Relaxed structures: P-4m2 InGaP2(112) [zincblende (110)] on P-4m2 InGaSb2(100) [zincblende (110)]

2 cells of InGaP2(112) on 3 of InGaSb2(100), with [11-1] along [011]; the film is strained by −2.2% and −3.7% in the plane and +2.1% along its normal. The learned potential PET-MAD placed the film on the substrate, for up to three pairs of terminations. DFT then relaxed up to 6 Å on each side of the interface, with the rest of the substrate held and the rest of the film rigid, and the same atoms of each slab alone.

The strained slab of P-4m2 InGaP2(112) [zincblende (110)] alone (22 Ga, 22 In and 44 P atoms), relaxed in r2SCAN+rVV10:
88
Lattice="4.4447 6.3882 0 -8.8893 6.3882 0 0 0 34.56" pbc="T T F"
P 1.644 7.391 6.695
P -2.801 10.586 6.695
P -0.499 3.872 6.888
P -4.943 7.066 6.888
In -0.466 6.298 7.387
In -4.911 9.493 7.387
Ga -2.596 3.149 7.486
Ga -7.041 6.343 7.486
In 2.563 6.563 8.94
In -1.881 9.757 8.94
P 0.464 1.012 9.02
Ga 0.382 3.359 9.038
P -3.98 4.206 9.02
Ga -4.062 6.553 9.038
P 2.596 4.073 9.212
P -1.849 7.268 9.212
P -0.662 4.179 11.025
P -5.107 7.373 11.025
In -2.992 3.316 11.162
In -7.437 6.51 11.162
Ga -0.715 6.521 11.16
P 1.514 7.214 11.184
Ga -5.159 9.715 11.16
P -2.93 10.409 11.183
P 2.659 4.165 13.085
P -1.785 7.359 13.085
In 0.326 3.333 13.183
In -4.119 6.527 13.183
Ga 2.585 6.504 13.181
Ga -1.86 9.698 13.181
P 0.348 0.847 13.279
P -4.096 4.041 13.279
P 1.534 7.338 15.134
P -2.911 10.532 15.134
Ga -2.986 3.289 15.229
Ga -7.43 6.483 15.229
In -0.799 6.506 15.231
In -5.244 9.7 15.231
P -0.778 4.02 15.327
P -5.222 7.214 15.327
P 0.408 0.929 17.182
P -4.037 4.123 17.182
Ga 0.333 3.268 17.278
Ga -4.111 6.462 17.278
In 2.519 6.485 17.279
In -1.925 9.679 17.279
P 2.541 3.999 17.376
P -1.903 7.193 17.376
P -0.718 4.102 19.23
P -5.162 7.296 19.23
In -3.051 3.27 19.328
Ga -0.792 6.441 19.326
In -7.495 6.464 19.328
Ga -5.237 9.636 19.326
P 1.416 7.172 19.424
P -3.029 10.366 19.424
P 2.602 4.082 21.279
P -1.843 7.276 21.279
In 0.268 3.249 21.376
In -4.176 6.443 21.376
Ga 2.527 6.421 21.374
Ga -1.918 9.615 21.374
P 0.29 0.763 21.472
P -4.155 3.957 21.472
Ga -3.028 3.186 23.393
Ga -7.473 6.38 23.393
In -0.833 6.426 23.39
P 1.515 7.23 23.36
In -5.278 9.621 23.39
P -2.93 10.425 23.36
P -0.82 3.936 23.532
P -5.265 7.13 23.532
P 0.352 0.86 25.331
P -4.093 4.054 25.331
Ga 0.286 3.193 25.515
P 2.503 3.91 25.542
Ga -4.159 6.387 25.515
P -1.942 7.104 25.542
In 2.466 6.407 25.589
In -1.979 9.601 25.589
In -2.761 3.011 27.14
Ga -0.525 6.105 27.085
In -7.205 6.205 27.14
Ga -4.97 9.299 27.085
P -0.506 3.88 27.658
P -4.951 7.074 27.658
P 1.423 7.043 27.849
P -3.022 10.238 27.849

The interface (37 Ga, 37 In, 44 P and 30 Sb atoms), relaxed in r2SCAN+rVV10:
148
Lattice="4.4447 6.3882 0 -8.8893 6.3882 0 0 0 57.6" pbc="T T F"
Sb -2.229 4.46 7.207
Sb 2.215 4.46 7.207
Sb -2.229 10.848 7.207
In -4.452 5.939 7.957
In -0.007 5.939 7.957
In -4.452 12.327 7.957
Sb 0.003 1.752 9.649
Ga -2.217 3.246 9.589
Ga 2.228 3.246 9.589
Sb -4.441 8.14 9.649
Sb 0.003 8.14 9.649
Ga -2.217 9.634 9.589
In 0 0 11.866
Sb -2.222 4.681 11.866
Sb 2.222 4.681 11.866
In -4.445 6.388 11.866
In 0 6.388 11.866
Sb -2.222 11.069 11.866
Sb 0 1.708 14.089
Ga -2.222 3.194 14.089
Ga 2.222 3.194 14.089
Sb -4.445 8.096 14.089
Sb 0 8.096 14.089
Ga -2.222 9.582 14.089
In 0 0 16.311
Sb -2.222 4.681 16.311
Sb 2.222 4.681 16.311
In -4.445 6.388 16.311
In 0 6.388 16.311
Sb -2.222 11.069 16.311
Sb 0 1.708 18.533
Ga -2.222 3.194 18.533
Ga 2.222 3.194 18.533
Sb -4.445 8.096 18.533
Sb 0 8.096 18.533
Ga -2.222 9.582 18.533
In 0 0 20.756
Sb -2.222 4.681 20.756
Sb 2.222 4.681 20.756
In -4.445 6.388 20.756
In 0 6.388 20.756
Sb -2.222 11.069 20.756
Ga -2.262 3.128 22.94
Sb -4.418 8.137 22.916
Sb 0.009 1.732 22.973
Sb -0.045 8.028 23.042
Ga -6.635 9.577 22.95
Ga -2.218 9.635 23.004
In -0.051 6.083 25.119
In -4.413 6.407 25.071
Sb -2.357 4.562 25.156
Sb 2.351 4.698 25.151
Sb -6.684 4.807 25.178
In 0.026 0.183 25.3
Sb -0.117 7.939 27.179
Sb -4.155 8.025 27.297
Ga -6.223 9.617 27.338
Ga -2.485 3.175 27.448
Ga -2.119 9.8 27.417
Sb -0.183 1.955 27.523
P -5.352 10.793 29.3
P -3.144 4.121 29.536
In -3.246 6.624 29.536
Ga 3.979 6.712 29.648
P -0.879 7.561 29.551
Ga -1.023 9.955 29.646
P -7.024 6.93 29.731
In 1.518 2.985 30.021
In 0.353 6.567 31.509
P 2.65 7.49 31.469
In -4.287 9.79 31.496
Ga -2.049 3.42 31.577
P -1.941 10.595 31.689
P 0.186 4.096 31.771
Ga -6.308 6.518 31.849
P -4.115 7.295 31.803
P -3.03 4.218 33.583
Ga 1.369 3.373 33.721
Ga -2.992 6.562 33.721
In 3.535 6.584 33.665
P -0.754 7.196 33.736
P -7.465 7.432 33.661
In -0.887 9.667 33.738
P -5.305 10.476 33.735
P 0.336 4.19 35.65
P -4.109 7.384 35.65
In -1.998 3.358 35.747
Ga 0.261 6.529 35.745
In -6.442 6.552 35.747
Ga -4.184 9.723 35.745
P 2.469 7.26 35.843
P -1.976 10.454 35.843
P -0.79 7.364 37.698
P -5.235 10.558 37.698
In 1.321 3.337 37.795
In -3.123 6.531 37.795
Ga 3.58 6.508 37.793
Ga -0.865 9.703 37.793
P -3.101 4.045 37.891
P -7.546 7.239 37.891
P 2.529 7.343 39.746
P -1.916 10.537 39.746
Ga -1.99 3.293 39.842
Ga -6.435 6.487 39.842
In 0.196 6.51 39.843
In -4.249 9.704 39.843
P 0.218 4.024 39.94
P -4.227 7.218 39.94
P -3.041 4.128 41.794
P -7.486 7.322 41.794
Ga 1.329 3.273 41.89
Ga -3.116 6.467 41.89
In 3.515 6.49 41.892
In -0.93 9.684 41.892
P -0.908 7.197 41.988
P -5.353 10.392 41.988
P 0.278 4.107 43.843
P -4.167 7.301 43.843
In -2.056 3.275 43.94
Ga 0.203 6.446 43.938
In -6.5 6.469 43.94
Ga -4.242 9.64 43.938
P 2.411 7.177 44.036
P -2.034 10.371 44.036
P -0.809 7.256 45.924
P -5.254 10.45 45.924
In 1.288 3.258 45.954
Ga 3.537 6.405 45.957
In -3.157 6.452 45.954
Ga -0.907 9.6 45.957
P -3.144 3.961 46.096
P -7.589 7.155 46.096
P 2.473 7.273 47.895
P -1.972 10.467 47.895
Ga -2.038 3.218 48.079
P 0.179 3.935 48.106
Ga -6.482 6.412 48.079
P -4.266 7.129 48.106
In 0.142 6.433 48.153
In -4.303 9.627 48.153
Ga 1.595 2.937 49.649
Ga -2.849 6.131 49.649
In 3.805 6.231 49.704
In -0.64 9.425 49.704
P -2.83 3.906 50.222
P -7.275 7.1 50.222
P -0.901 7.069 50.413
P -5.346 10.263 50.413
